Relaxed point defects in ZnMg4O5 (I4/m)

Each is one defect in a periodic cell, named by the atoms that it adds and removes. Nearby atoms may have rearranged, and its site needn't be the most stable one. Unless it was free, the lattice is the bulk crystal's, which may come from another functional.

O in place of one Zn atom (Mg40O51Zn9, charge -2), loosely relaxed in r2SCAN:
100
Lattice="6.6708 6.6708 4.215 -6.6708 0 8.43 10.0062 -3.3354 2.1075" pbc="T T T"
Mg 1.942 0.66 2.045
Mg 7.444 -2.06 2.111
Mg 4.672 -0.677 2.113
O 6.646 0.016 2.124
O 4.03 1.306 2.13
Zn 3.323 3.301 2.125
O -0.003 -0.002 2.237
O 7.367 -2.022 4.213
Mg 9.347 -1.387 4.157
Mg 2.641 -1.307 4.202
O 4.632 -0.686 4.224
O 11.309 -0.685 4.22
Zn 0.003 -0.004 4.221
Zn 6.678 -0.004 4.214
O 2.05 0.687 4.232
O 8.697 0.704 4.243
Mg 4.015 1.343 4.223
Mg 10.669 1.323 4.211
O 5.976 2.021 4.23
Mg 1.328 2.63 4.213
Mg 8.009 2.643 4.235
O 3.307 3.31 4.226
O 10.021 3.325 4.227
Mg 5.381 4.124 4.223
O 7.41 4.506 4.242
O 5.449 -2.62 6.276
Mg 7.385 -1.999 6.304
O 2.642 -1.297 6.326
O 9.323 -1.279 6.336
Mg -1.974 -0.692 6.336
Mg 4.673 -0.704 6.341
O 0.007 -0.001 6.321
O 6.676 0.007 6.339
Mg 2.009 0.67 6.339
Mg 8.669 0.676 6.327
O -2.587 1.318 6.318
O 4.023 1.298 6.338
O 10.672 1.287 6.337
Mg -0.666 1.999 6.329
Mg 5.986 2.004 6.316
O 1.296 2.64 6.326
Zn 3.339 3.35 6.318
Zn 9.981 3.352 6.302
O 5.365 4.013 6.338
O 12 4.029 6.337
Mg 7.327 4.727 6.267
O 9.317 5.378 6.329
Mg 4.711 6.004 6.287
Mg 12.594 1.979 6.361
O 7.973 2.637 6.353
O 14.435 2.587 6.396
O 0.64 -2.025 8.429
O -2.016 -0.684 8.438
O 4.662 -0.667 8.447
Zn 6.677 0.019 8.449
O -4.501 0.737 8.43
O 2.026 0.691 8.422
O 8.704 0.696 8.449
Mg 4.008 1.327 8.443
Mg 10.684 1.316 8.437
O -0.679 2.032 8.44
O 5.981 2.039 8.436
Mg 1.335 2.662 8.445
Mg 7.98 2.659 8.418
O 3.336 3.332 8.43
O 9.996 3.337 8.404
Mg 5.333 4.025 8.433
Mg 12.035 4.023 8.422
O 0.683 4.607 8.413
Mg 2.642 5.357 8.448
O 4.633 5.976 8.448
Mg 5.503 -2.6 8.496
Mg 2.679 -1.42 8.544
Zn 0.016 -0.015 8.461
Mg -2.62 1.346 8.463
O 12.618 2.02 8.466
O 7.365 4.615 8.451
Zn 9.96 3.332 10.377
Mg 4.622 -0.755 10.544
O 6.688 0.025 10.549
Mg 1.986 0.708 10.545
O 4.022 1.329 10.539
Mg 5.973 1.992 10.542
O 1.297 2.652 10.537
O -1.32 4.009 10.544
O 5.38 4.016 10.545
O 2.607 -1.14 10.576
Mg 8.682 0.688 10.567
Mg -0.681 2.014 10.567
O 7.964 2.649 10.569
Zn 3.326 3.344 10.553
Mg 0.667 4.738 10.631
Mg 7.356 4.67 10.559
O 2.711 5.348 10.558
O 10.45 3.397 12.223
O 5.93 2.016 12.645
Mg 7.85 2.599 12.728
Mg 5.306 4.028 12.667
Mg 2.578 5.389 12.651
O 9.538 3.248 13.395

O in place of one Zn atom (Mg40O51Zn9, charge -4), loosely relaxed in r2SCAN:
100
Lattice="6.6708 6.6708 4.215 -6.6708 0 8.43 10.0062 -3.3354 2.1075" pbc="T T T"
Mg 7.951 -2.373 2.025
Mg 4.722 -0.673 2.109
O 6.64 0.103 2.133
Mg 1.952 0.658 2.057
O 4.028 1.323 2.135
Zn 3.323 3.302 2.148
O -0.003 -0.001 2.247
O 7.489 -2.028 4.085
Mg 9.389 -1.363 4.156
Mg 2.649 -1.317 4.197
O 4.627 -0.658 4.167
O 11.327 -0.68 4.24
Zn 6.719 -0.063 4.165
Zn 0 -0.023 4.232
O 2.041 0.663 4.229
Mg 4.016 1.328 4.226
Mg 10.654 1.336 4.2
O 5.961 2.052 4.241
Mg 1.325 2.608 4.227
Mg 7.989 2.664 4.203
O 3.268 3.251 4.25
O 10.002 3.318 4.24
O 8.707 0.718 4.252
Mg 5.322 4.076 4.279
O 7.384 4.534 4.291
O 5.67 -2.43 6.001
Mg 7.466 -1.973 6.271
O 2.632 -1.298 6.315
O 9.341 -1.271 6.333
Mg -1.966 -0.694 6.35
Mg 4.727 -0.741 6.29
O 0.004 0 6.32
O 6.717 0.068 6.305
Mg 8.665 0.694 6.312
O -2.575 1.327 6.328
O 4.03 1.265 6.335
O 10.645 1.26 6.341
Mg 5.975 2.001 6.315
O 1.291 2.601 6.305
Zn 9.951 3.362 6.306
O 11.908 3.984 6.321
Mg 7.304 4.734 6.29
O 9.302 5.39 6.334
Mg 2.016 0.658 6.352
Mg -0.656 1.988 6.351
Mg 12.518 1.958 6.381
O 7.963 2.657 6.351
Zn 3.292 3.387 6.366
O 5.355 3.985 6.394
Mg 4.643 5.96 6.375
O 14.32 2.4 6.556
Mg 12.103 4.042 8.326
O 0.596 4.486 8.292
O 0.559 -2.01 8.41
O 4.704 -0.675 8.432
Zn 6.684 0.017 8.42
O 2.034 0.694 8.414
O 8.663 0.684 8.419
Mg 3.997 1.312 8.439
Mg 10.649 1.301 8.438
O -0.691 2.015 8.447
O 5.972 2.031 8.437
Mg 7.947 2.656 8.405
O 3.328 3.294 8.441
O 9.944 3.336 8.393
Mg 2.814 -1.566 8.467
O -2.013 -0.673 8.47
Zn 0.063 -0.047 8.519
O -4.485 0.747 8.459
Mg -2.597 1.338 8.489
O 12.544 2.007 8.513
Mg 1.33 2.673 8.471
Mg 5.272 4.021 8.462
O 7.351 4.612 8.46
O 4.641 5.982 8.469
Mg 5.526 -2.582 8.565
Mg 2.363 5.567 8.567
Zn 9.821 3.308 10.349
O 6.684 0.025 10.55
Mg 1.984 0.703 10.531
O 4.042 1.345 10.539
Mg 5.949 2.004 10.537
O 7.91 2.633 10.55
Zn 3.248 3.38 10.54
O 5.378 4.012 10.547
O 2.728 -1.06 10.594
Mg 4.668 -0.718 10.553
Mg 8.683 0.666 10.571
Mg -0.656 2.058 10.577
O 1.316 2.608 10.553
O -1.353 4.024 10.566
Mg 7.326 4.684 10.573
O 2.802 5.342 10.663
Mg 0.432 5.189 10.866
O 10.908 3.251 11.779
O 5.911 2.008 12.654
Mg 7.819 2.594 12.702
Mg 5.292 4.032 12.688
Mg 2.609 5.371 12.681
O 9.305 3.385 13.5

O in place of one Zn atom (Mg40O51Zn9, charge -1, atomic moments summing to 0.9 μB), loosely relaxed in r2SCAN:
100
Lattice="6.6708 6.6708 4.215 -6.6708 0 8.43 10.0062 -3.3354 2.1075" pbc="T T T"
Mg 1.942 0.662 2.039
Mg 7.387 -2.033 2.117
Mg 4.665 -0.677 2.108
O 6.654 0.004 2.113
O 4.035 1.314 2.124
Zn 3.325 3.312 2.12
O -0.007 0 2.23
O 7.352 -2.03 4.222
Mg 9.343 -1.39 4.18
Mg 2.643 -1.318 4.197
O 4.633 -0.695 4.227
O 11.306 -0.687 4.215
Zn 0.004 -0.004 4.217
Zn 6.673 -0.005 4.216
O 2.05 0.683 4.231
O 8.697 0.687 4.227
Mg 4.013 1.337 4.217
Mg 10.675 1.317 4.205
O 5.978 2.015 4.224
Mg 1.329 2.633 4.207
Mg 8.014 2.636 4.239
O 3.318 3.316 4.217
O 10.021 3.318 4.215
Mg 5.382 4.084 4.224
O 7.403 4.514 4.211
O 5.379 -2.651 6.327
Mg 7.37 -2.003 6.316
O 2.652 -1.313 6.348
O 9.319 -1.284 6.333
Mg -1.98 -0.69 6.328
Mg 4.674 -0.692 6.338
O 0.009 0.001 6.321
O 6.668 -0.004 6.34
Mg 2.006 0.684 6.319
Mg 8.672 0.672 6.326
O -2.607 1.314 6.314
O 4.024 1.296 6.335
O 10.677 1.291 6.327
Mg -0.672 2.004 6.322
Mg 5.992 2.003 6.318
Mg 12.6 1.976 6.34
O 1.299 2.65 6.324
O 7.976 2.634 6.341
Zn 3.344 3.347 6.311
Zn 9.983 3.35 6.3
O 5.367 4.013 6.33
O 12.014 4.025 6.325
Mg 7.329 4.727 6.256
O 9.318 5.375 6.321
Mg 4.716 6.004 6.292
O 14.469 2.59 6.37
O 0.659 -2.026 8.422
O -2.014 -0.686 8.43
O 4.626 -0.7 8.441
Zn -0.013 -0.003 8.446
Zn 6.679 0.006 8.446
O -4.503 0.732 8.421
O 2.022 0.705 8.416
O 8.708 0.695 8.449
Mg 4.019 1.339 8.436
Mg 10.684 1.325 8.429
O -0.674 2.044 8.439
O 5.989 2.028 8.436
Mg 1.341 2.662 8.424
Mg 7.995 2.659 8.415
O 3.34 3.331 8.427
O 10.005 3.337 8.41
Mg 5.343 4.022 8.424
Mg 12.021 4.015 8.418
O 0.69 4.642 8.438
O 7.368 4.616 8.447
Mg 2.661 5.338 8.437
O 4.624 5.978 8.441
Mg 5.462 -2.63 8.49
Mg 2.615 -1.265 8.476
Mg -2.624 1.348 8.453
O 12.631 2.025 8.45
Zn 10 3.345 10.423
Mg 4.644 -0.753 10.543
O 6.69 0.025 10.546
Mg 1.982 0.719 10.546
O 4.022 1.31 10.531
Mg 5.986 1.989 10.541
O 1.304 2.63 10.523
Zn 3.359 3.335 10.547
O 5.383 4.012 10.536
Mg 7.352 4.667 10.545
O 2.7 5.345 10.542
O 2.601 -1.162 10.559
Mg 8.682 0.697 10.563
Mg -0.684 2.002 10.56
O 7.989 2.66 10.572
O -1.287 4.055 10.553
Mg 0.74 4.595 10.599
O 10.293 3.255 12.45
O 5.951 2.02 12.641
Mg 2.583 5.384 12.645
Mg 7.89 2.63 12.707
Mg 5.308 4.022 12.654
O 9.549 3.499 13.668

O in place of one Zn atom (Mg40O51Zn9, charge -3, atomic moments summing to 0.9 μB), loosely relaxed in r2SCAN:
100
Lattice="6.6708 6.6708 4.215 -6.6708 0 8.43 10.0062 -3.3354 2.1075" pbc="T T T"
Mg 1.947 0.663 2.037
Mg 7.516 -2.123 2.106
Mg 4.692 -0.673 2.106
O 6.657 0.015 2.114
O 4.037 1.306 2.125
Zn 3.326 3.302 2.13
O -0.001 -0.003 2.242
Mg 9.361 -1.384 4.145
O 7.406 -2.012 4.187
Mg 2.646 -1.298 4.194
O 4.64 -0.679 4.205
O 11.313 -0.682 4.218
Zn 0.01 -0.011 4.225
Zn 6.686 -0.009 4.201
O 2.046 0.691 4.215
O 8.704 0.704 4.241
Mg 4.018 1.344 4.221
Mg 10.665 1.324 4.198
O 5.975 2.025 4.228
Mg 1.323 2.62 4.213
Mg 8.006 2.638 4.212
O 3.283 3.29 4.227
O 10.028 3.323 4.225
Mg 5.388 4.172 4.231
O 7.435 4.488 4.277
O 5.554 -2.576 6.187
Mg 7.413 -1.984 6.29
O 2.629 -1.263 6.261
O 9.329 -1.277 6.334
Mg -1.974 -0.69 6.336
Mg 4.671 -0.736 6.339
O 0.004 -0.002 6.321
O 6.691 0.029 6.326
Mg 8.669 0.681 6.32
O -2.582 1.317 6.316
O 4.026 1.296 6.334
O 10.657 1.279 6.334
Mg -0.663 1.995 6.337
Mg 5.982 2.006 6.31
O 1.29 2.633 6.318
Zn 3.333 3.357 6.321
Zn 9.969 3.36 6.294
O 11.982 4.025 6.328
Mg 7.329 4.724 6.276
O 9.321 5.386 6.328
Mg 4.694 5.994 6.33
Mg 2.015 0.666 6.351
Mg 12.545 1.958 6.369
O 7.975 2.635 6.353
O 5.367 4.01 6.35
O 14.33 2.534 6.505
O 0.657 -2.045 8.427
O -2.006 -0.687 8.437
O 4.69 -0.645 8.45
Zn 6.676 0.017 8.438
O -4.488 0.74 8.424
O 2.015 0.728 8.42
O 8.694 0.69 8.443
Mg 3.995 1.316 8.438
Mg 10.67 1.304 8.445
O -0.682 2.034 8.441
O 5.977 2.042 8.432
Mg 7.97 2.655 8.412
O 3.333 3.341 8.436
O 9.99 3.336 8.387
Mg 5.321 4.02 8.441
Mg 12.062 4.026 8.402
O 0.66 4.589 8.395
O 7.362 4.612 8.442
Mg 5.49 -2.601 8.463
Zn 0.059 -0.028 8.464
Mg -2.609 1.344 8.459
O 12.579 2.002 8.49
Mg 1.329 2.681 8.461
Mg 2.596 5.391 8.463
O 4.641 5.97 8.452
Mg 2.77 -1.642 8.593
Zn 9.948 3.328 10.337
Mg 4.646 -0.74 10.54
O 6.687 0.026 10.547
Mg 1.993 0.699 10.522
O 4.029 1.336 10.537
Mg 5.967 1.999 10.538
O 1.308 2.63 10.543
O 7.941 2.642 10.546
Zn 3.285 3.359 10.549
O -1.343 4.002 10.545
O 5.383 4.023 10.546
O 2.642 -1.127 10.572
Mg 8.683 0.687 10.571
Mg -0.665 2.032 10.568
Mg 7.373 4.677 10.557
O 2.706 5.366 10.57
Mg 0.573 4.97 10.71
O 10.479 3.493 12.075
O 5.927 2.015 12.647
Mg 7.857 2.597 12.717
Mg 5.313 4.024 12.665
Mg 2.586 5.388 12.654
O 9.393 3.127 13.715

Mg in place of one O atom (Mg41O49Zn10, charge +2), loosely relaxed in r2SCAN:
100
Lattice="6.6708 6.6708 4.215 -6.6708 0 8.43 10.0062 -3.3354 2.1075" pbc="T T T"
Mg 7.24 -1.928 2.044
Mg 4.673 -0.663 2.12
O 6.678 0.01 2.146
Mg 2.092 0.721 2.133
O 4.042 1.318 2.12
Zn 3.355 3.355 2.123
Mg 9.123 -2.949 3.286
Zn 0.003 -0.008 3.967
O 7.517 -2.141 4.201
Mg 2.645 -1.325 4.218
O 4.661 -0.684 4.212
O 11.313 -0.662 4.239
Zn 6.629 0.07 4.228
O 2.046 0.691 4.205
O 8.683 0.792 4.233
Mg 4.021 1.347 4.227
Mg 10.72 1.413 4.226
O 5.98 2.058 4.229
Mg 8.008 2.667 4.222
O 3.33 3.347 4.244
O 10.027 3.348 4.227
Mg 5.313 4.012 4.238
O 7.375 4.605 4.227
Mg 1.356 2.661 4.254
Mg 9.35 -0.957 4.416
O 5.396 -2.645 6.287
Mg 7.389 -2.001 6.315
O 2.655 -1.305 6.315
Mg -1.964 -0.677 6.316
Mg 4.666 -0.679 6.312
O 0 -0.007 6.291
O 6.678 -0.007 6.296
Mg 1.97 0.646 6.302
O -2.624 1.315 6.313
O 4.016 1.284 6.33
O 10.671 1.307 6.325
Mg -0.669 1.981 6.311
Mg 5.977 1.996 6.339
Mg 12.629 1.994 6.336
O 1.293 2.629 6.332
O 7.96 2.661 6.34
Zn 3.275 3.219 6.34
Zn 10.009 3.327 6.345
O 12.029 4.027 6.339
O 9.315 5.383 6.319
O 9.323 -1.248 6.353
Mg 8.643 0.747 6.397
O 14.631 2.649 6.398
O 5.349 4.009 6.352
Mg 7.378 4.598 6.359
Mg 4.348 5.699 6.556
Mg 5.454 -2.586 8.312
O 0.695 -2.029 8.442
Mg 2.655 -1.331 8.413
O -1.992 -0.679 8.439
O 4.644 -0.705 8.442
Zn 0.008 0.016 8.394
Zn 6.68 0.013 8.44
O -4.546 0.717 8.44
O 2.033 0.659 8.446
O 8.688 0.692 8.45
Mg 4.013 1.317 8.442
Mg 10.644 1.318 8.444
Mg -2.606 1.355 8.428
O -0.675 2.03 8.437
O 5.977 2.016 8.441
Mg 1.327 2.626 8.418
O 3.319 3.329 8.437
O 9.978 3.345 8.429
Mg 11.959 4.012 8.432
O 0.655 4.619 8.431
O 7.344 4.634 8.431
O 12.527 2.002 8.455
Mg 7.989 2.66 8.457
Mg 5.34 3.981 8.484
Mg 2.57 5.307 8.502
O 4.574 5.943 8.482
Mg 1.997 0.7 10.537
Mg 8.655 0.682 10.541
Mg -0.681 2.002 10.546
O 1.309 2.643 10.534
O 7.962 2.657 10.544
Zn 3.345 3.324 10.541
Zn 9.98 3.344 10.489
Mg 0.674 4.562 10.451
Mg 7.345 4.689 10.526
O 2.657 -1.343 10.623
Mg 4.689 -0.661 10.556
O 6.674 0.001 10.556
O 4.016 1.295 10.556
Mg 5.998 1.994 10.55
O -1.299 4.035 10.562
O 5.358 4.009 10.555
O 2.602 5.391 10.58
Zn 0.549 6.454 12.191
O 9.995 3.343 12.542
Mg 7.998 2.659 12.641
Mg 5.359 4.016 12.638
O 6.003 2.042 12.67
Mg 2.787 5.284 12.675

Mg in place of one O atom (Mg41O49Zn10, charge +4), relaxed in r2SCAN:
100
Lattice="6.6708 6.6708 4.215 -6.6708 0 8.43 10.0062 -3.3354 2.1075" pbc="T T T"
Mg 7.244 -1.97 2.082
Mg 4.706 -0.654 2.162
O 6.703 -0.01 2.199
Mg 2.225 0.773 2.199
O 4.095 1.332 2.165
Mg 9.32 -3.205 2.76
O 7.889 -2.342 4.126
Mg 2.627 -1.311 4.242
O 4.664 -0.676 4.217
O 11.301 -0.732 4.243
Zn 6.621 0.144 4.234
O 1.993 0.674 4.21
O 8.682 0.752 4.227
Mg 10.686 1.379 4.227
Mg 1.334 2.653 4.244
Mg 8.004 2.654 4.239
O 3.303 3.319 4.247
O 9.962 3.366 4.248
Mg 5.261 4.029 4.235
Mg 9.349 -1.045 4.288
Mg 4.027 1.372 4.255
O 5.998 2.113 4.254
Zn -0.007 0.002 4.387
O 7.205 4.943 4.451
O 5.447 -2.628 6.189
Mg 7.467 -2.021 6.212
O 2.648 -1.301 6.317
O 9.372 -1.344 6.311
Mg 4.662 -0.652 6.271
O 6.703 -0.039 6.26
O -2.567 1.327 6.311
O 4.019 1.311 6.334
O 10.65 1.292 6.323
Mg 12.591 1.97 6.326
O 1.287 2.619 6.335
O 7.961 2.637 6.339
O 14.495 2.588 6.308
Zn 3.252 3.251 6.345
Mg -1.994 -0.673 6.377
O -0.002 -0.013 6.374
Mg 1.996 0.657 6.355
Mg 8.655 0.702 6.363
Mg -0.665 2.005 6.355
Mg 5.971 2.011 6.351
Zn 10.002 3.287 6.359
O 11.994 4.032 6.369
O 5.374 4.086 6.366
Mg 7.402 4.509 6.426
O 9.265 5.411 6.39
Mg 4.343 5.749 6.5
Mg 5.605 -2.431 8.093
Mg 2.648 -1.336 8.423
O 4.677 -0.711 8.408
Zn 6.695 0.052 8.444
O 8.673 0.676 8.432
Mg 4.011 1.321 8.446
Mg 10.625 1.297 8.438
O 5.967 2.034 8.432
Mg 1.325 2.624 8.417
O 9.927 3.344 8.432
Mg 11.856 3.975 8.414
O 0.639 4.628 8.399
O 7.299 4.708 8.43
O 0.658 -2.021 8.461
O -2.001 -0.672 8.483
Zn 0.011 0.005 8.455
O 2.037 0.667 8.463
Mg -2.592 1.368 8.452
O -0.663 2.028 8.467
O 12.51 1.996 8.452
Mg 7.97 2.642 8.472
O 3.298 3.353 8.46
Mg 5.302 4.002 8.491
Mg 2.565 5.316 8.466
O 4.614 5.958 8.489
O -4.534 0.752 8.625
Mg 0.585 4.537 10.352
Mg 2.006 0.685 10.535
Mg 8.627 0.676 10.531
O 7.918 2.657 10.532
Zn 9.925 3.341 10.48
O 2.706 -1.367 10.564
Mg 4.697 -0.671 10.552
O 6.668 0.001 10.556
O 4.004 1.287 10.558
Mg -0.677 2.015 10.56
Mg 5.966 1.995 10.552
O 1.303 2.687 10.58
Zn 3.333 3.289 10.555
O -1.322 4.023 10.558
O 5.303 4.025 10.574
Mg 7.329 4.664 10.581
O 2.49 5.507 10.629
Zn 1.012 6.448 11.772
O 9.858 3.33 12.494
Mg 7.93 2.643 12.645
Zn 6.68 0.038 12.659
O 5.941 2.026 12.654
Mg 5.343 4.012 12.662
Mg 2.826 5.294 12.827

Mg in place of one O atom (Mg41O49Zn10, charge +3, atomic moments summing to 0.4 μB), relaxed in r2SCAN:
100
Lattice="6.6708 6.6708 4.215 -6.6708 0 8.43 10.0062 -3.3354 2.1075" pbc="T T T"
Mg 7.261 -1.952 2.133
O 6.654 0.008 2.149
O 4.018 1.313 2.138
Mg 4.704 -0.644 2.198
Mg 2.094 0.745 2.187
Mg 9.662 -3.178 2.312
O 7.381 -2.048 4.22
O 4.629 -0.657 4.239
O 11.272 -0.701 4.241
Zn 13.318 0.014 4.237
O 1.992 0.687 4.231
O 8.672 0.719 4.249
Mg 10.679 1.342 4.247
O 5.975 2.065 4.244
Mg 7.991 2.637 4.243
Mg 1.318 2.659 4.248
O 3.311 3.342 4.241
Mg 2.635 -1.324 4.262
Mg 9.264 -1.172 4.272
Zn -0.017 0.003 4.275
Zn 6.643 0.041 4.253
Mg 3.999 1.371 4.251
O 10.012 3.288 4.259
Mg 5.28 4.007 4.253
O 7.339 4.691 4.309
O 5.359 -2.623 6.287
Mg 7.393 -1.986 6.279
O 2.643 -1.303 6.35
O 9.32 -1.316 6.317
Mg -1.984 -0.674 6.344
Mg 4.628 -0.607 6.282
O -0.016 0 6.348
O 6.653 -0.001 6.347
Mg 1.972 0.681 6.341
O -2.626 1.321 6.333
O 3.996 1.334 6.335
Mg -0.688 2.002 6.341
Mg 5.969 2.018 6.347
Mg 12.629 1.988 6.346
O 1.277 2.642 6.337
Zn 3.292 3.316 6.343
O 5.37 4.073 6.346
Mg 8.648 0.695 6.36
O 10.67 1.286 6.351
O 7.97 2.653 6.353
O 14.603 2.66 6.384
Zn 10.023 3.236 6.425
O 11.99 4.031 6.35
Mg 7.368 4.57 6.409
O 9.278 5.403 6.429
Mg 4.494 5.933 6.385
Mg 5.5 -2.293 8.17
Mg 2.621 -1.292 8.441
O 4.607 -0.619 8.435
Zn -0.009 0.009 8.449
Zn 6.686 0.117 8.446
O 8.681 0.692 8.441
Mg 3.994 1.362 8.446
O 5.971 2.065 8.449
Mg 1.329 2.612 8.397
O 3.308 3.346 8.445
Mg 11.963 4.028 8.449
O 0.645 4.634 8.41
Mg 2.618 5.326 8.418
O 4.633 6.003 8.431
O 0.675 -2.033 8.468
O -2.025 -0.679 8.479
O -4.686 0.743 8.543
O 2.011 0.682 8.452
Mg 10.657 1.319 8.454
Mg -2.649 1.354 8.453
O -0.699 2.039 8.457
O 12.595 2.027 8.451
Mg 7.992 2.672 8.474
O 9.976 3.345 8.461
Mg 5.309 4.027 8.463
O 7.324 4.672 8.451
Mg 0.519 4.39 10.316
O 6.638 0 10.545
Mg 8.601 0.669 10.51
Zn 3.346 3.298 10.55
Zn 9.969 3.349 10.536
O 2.684 5.345 10.479
O 2.617 -1.29 10.596
Mg 4.647 -0.625 10.564
Mg 1.975 0.691 10.554
O 3.995 1.315 10.567
Mg -0.718 1.955 10.565
Mg 5.968 2.014 10.558
O 1.282 2.628 10.557
O 7.961 2.658 10.567
O -1.357 4.006 10.559
O 5.347 4.027 10.572
Mg 7.334 4.68 10.568
Zn 1.402 6.05 11.62
O 5.976 2.023 12.673
Mg 7.956 2.646 12.658
O 9.943 3.356 12.716
Mg 5.383 3.99 12.662
Mg 2.944 5.128 12.999

Mg in place of one O atom (Mg41O49Zn10, charge +1, atomic moments summing to 0.7 μB), loosely relaxed in r2SCAN:
100
Lattice="6.6708 6.6708 4.215 -6.6708 0 8.43 10.0062 -3.3354 2.1075" pbc="T T T"
Mg 7.21 -1.906 2.054
Mg 4.659 -0.654 2.12
O 6.645 0.024 2.144
Mg 2.072 0.715 2.095
O 4.034 1.323 2.118
Zn 3.352 3.353 2.121
Mg 9.101 -2.917 3.209
Zn -0.009 -0.004 3.822
O 7.471 -2.109 4.203
Mg 2.63 -1.321 4.218
O 4.648 -0.687 4.217
O 11.306 -0.666 4.23
Zn 6.623 0.061 4.233
O 2.06 0.693 4.203
Mg 4.015 1.345 4.226
Mg 10.722 1.402 4.223
O 5.971 2.045 4.233
Mg 1.347 2.648 4.249
Mg 8.018 2.636 4.221
O 3.323 3.337 4.24
Mg 5.322 4.024 4.238
O 7.427 4.5 4.183
O 8.686 0.788 4.25
Mg 9.33 -0.977 4.418
O 5.393 -2.638 6.299
Mg 7.389 -2.003 6.32
O 2.654 -1.305 6.324
Mg -1.952 -0.676 6.308
Mg 4.66 -0.679 6.321
O 0.003 -0.006 6.306
O 6.668 -0.001 6.306
Mg 1.965 0.641 6.297
O -2.611 1.319 6.299
O 4.014 1.285 6.334
O 10.676 1.308 6.33
Mg -0.665 1.979 6.303
Mg 5.976 1.996 6.338
Mg 12.617 1.991 6.345
O 1.293 2.63 6.33
O 7.963 2.66 6.348
Zn 3.278 3.227 6.333
Zn 10.004 3.328 6.345
O 5.349 4.008 6.344
O 12.006 4.038 6.343
Mg 7.373 4.611 6.323
O 9.315 5.383 6.308
O 9.308 -1.203 6.368
Mg 8.643 0.748 6.403
O 14.531 2.639 6.43
Mg 4.364 5.731 6.545
Mg 5.453 -2.595 8.34
Mg 2.658 -1.345 8.446
O -1.972 -0.691 8.438
O 4.638 -0.699 8.448
Zn 0.014 0.016 8.392
Zn 6.68 0.009 8.447
O -4.446 0.734 8.385
O 2.03 0.66 8.438
Mg 4.01 1.319 8.443
Mg -2.58 1.363 8.419
O -0.671 2.04 8.437
O 5.978 2.017 8.44
Mg 1.329 2.623 8.417
O 3.321 3.32 8.432
O 9.98 3.347 8.439
Mg 11.954 4.012 8.441
O 0.664 4.611 8.441
O 7.35 4.618 8.432
O 0.698 -2.039 8.455
O 8.689 0.703 8.46
Mg 10.646 1.32 8.452
O 12.529 2 8.472
Mg 7.99 2.665 8.461
Mg 5.344 3.991 8.477
Mg 2.577 5.308 8.502
O 4.543 5.93 8.491
Mg 1.987 0.708 10.538
Mg 8.663 0.692 10.547
O 1.308 2.628 10.52
Zn 3.35 3.322 10.537
Zn 9.984 3.345 10.51
Mg 0.687 4.563 10.475
Mg 7.348 4.694 10.523
O 2.581 -1.225 10.647
Mg 4.681 -0.676 10.553
O 6.684 0.015 10.557
O 4.023 1.303 10.554
Mg -0.686 2.002 10.552
Mg 6.003 1.995 10.552
O 7.967 2.659 10.557
O -1.298 4.033 10.568
O 5.369 4.006 10.552
O 2.628 5.371 10.574
Zn 0.605 6.41 12.272
O 10.036 3.326 12.561
Mg 5.366 4.006 12.636
O 6.005 2.036 12.67
Mg 8.016 2.662 12.674
O 3.38 3.333 12.656
Mg 2.809 5.268 12.66

Zn in place of one O atom (Mg40O49Zn11, charge +4), loosely relaxed in r2SCAN:
100
Lattice="6.6708 6.6708 4.215 -6.6708 0 8.43 10.0062 -3.3354 2.1075" pbc="T T T"
Mg 7.138 -1.875 2.005
Mg 4.659 -0.648 2.14
O 4.077 1.338 2.139
O 6.678 0.024 2.177
Mg 2.202 0.778 2.151
Zn 9.058 -2.936 2.93
O 7.692 -2.234 4.17
Mg 2.634 -1.322 4.222
O 4.658 -0.688 4.211
O 11.279 -0.74 4.232
Zn 6.611 0.135 4.236
O 1.993 0.671 4.189
O 8.677 0.771 4.232
Mg 4.026 1.359 4.243
Mg 10.704 1.389 4.221
O 5.987 2.077 4.245
Mg 1.347 2.648 4.25
Mg 8.016 2.662 4.224
O 3.32 3.326 4.242
O 10.017 3.342 4.245
Mg 5.31 3.991 4.23
O 7.356 4.634 4.299
Mg 9.325 -0.995 4.374
Zn 0.005 -0.008 4.384
O 5.419 -2.647 6.257
Mg 7.4 -2.01 6.323
O 9.352 -1.354 6.325
O 2.652 -1.304 6.31
Mg 4.673 -0.675 6.301
O 6.696 -0.035 6.271
Mg 2 0.66 6.347
O -2.617 1.309 6.322
O 4.019 1.299 6.327
O 10.659 1.273 6.322
Mg 5.98 1.992 6.345
Mg 12.593 1.961 6.331
O 1.289 2.618 6.331
O 7.972 2.62 6.348
O 14.568 2.568 6.325
Zn 3.261 3.24 6.336
Zn 10.002 3.284 6.344
O 5.403 4.09 6.346
O 9.243 5.431 6.328
Mg -1.994 -0.683 6.361
O 0.003 -0.012 6.368
Mg 8.648 0.713 6.382
Mg -0.676 2.001 6.353
O 11.998 4.025 6.356
Mg 7.417 4.492 6.375
Mg 4.355 5.736 6.535
Mg 5.472 -2.551 8.263
Mg 2.66 -1.32 8.395
O 4.66 -0.698 8.427
Zn 0.007 0.037 8.431
Zn 6.679 0.019 8.442
O 8.681 0.667 8.437
Mg 4.019 1.328 8.443
Mg 10.637 1.301 8.443
Mg -2.594 1.367 8.436
O 5.983 2.031 8.429
O 12.531 2.001 8.445
Mg 1.332 2.633 8.416
O 9.948 3.343 8.416
O 3.326 3.351 8.43
Mg 11.888 3.983 8.431
O 0.657 4.632 8.417
O 7.315 4.702 8.407
O 0.685 -2.032 8.457
O -1.995 -0.678 8.47
O -4.557 0.74 8.513
O 2.038 0.666 8.459
O -0.666 2.034 8.452
Mg 7.987 2.637 8.462
Mg 5.33 3.99 8.481
Mg 2.58 5.312 8.484
O 4.645 5.972 8.472
Mg 0.664 4.554 10.413
Mg 4.714 -0.639 10.546
Mg 1.999 0.74 10.538
Mg 8.653 0.682 10.537
Mg -0.672 2.02 10.549
Mg 5.99 1.997 10.545
O 1.317 2.667 10.547
O 7.954 2.665 10.533
Zn 3.348 3.322 10.54
Zn 9.972 3.338 10.483
O 2.689 -1.273 10.574
O 6.678 0.004 10.564
O 4.017 1.304 10.557
O -1.288 4.036 10.556
O 5.348 4.018 10.559
Mg 7.346 4.666 10.566
O 2.58 5.421 10.6
Zn 0.692 6.402 12.1
O 9.978 3.358 12.538
Mg 7.989 2.647 12.62
Mg 5.346 3.998 12.636
Zn 6.708 0.042 12.661
O 5.986 2.025 12.667
Mg 2.816 5.264 12.711
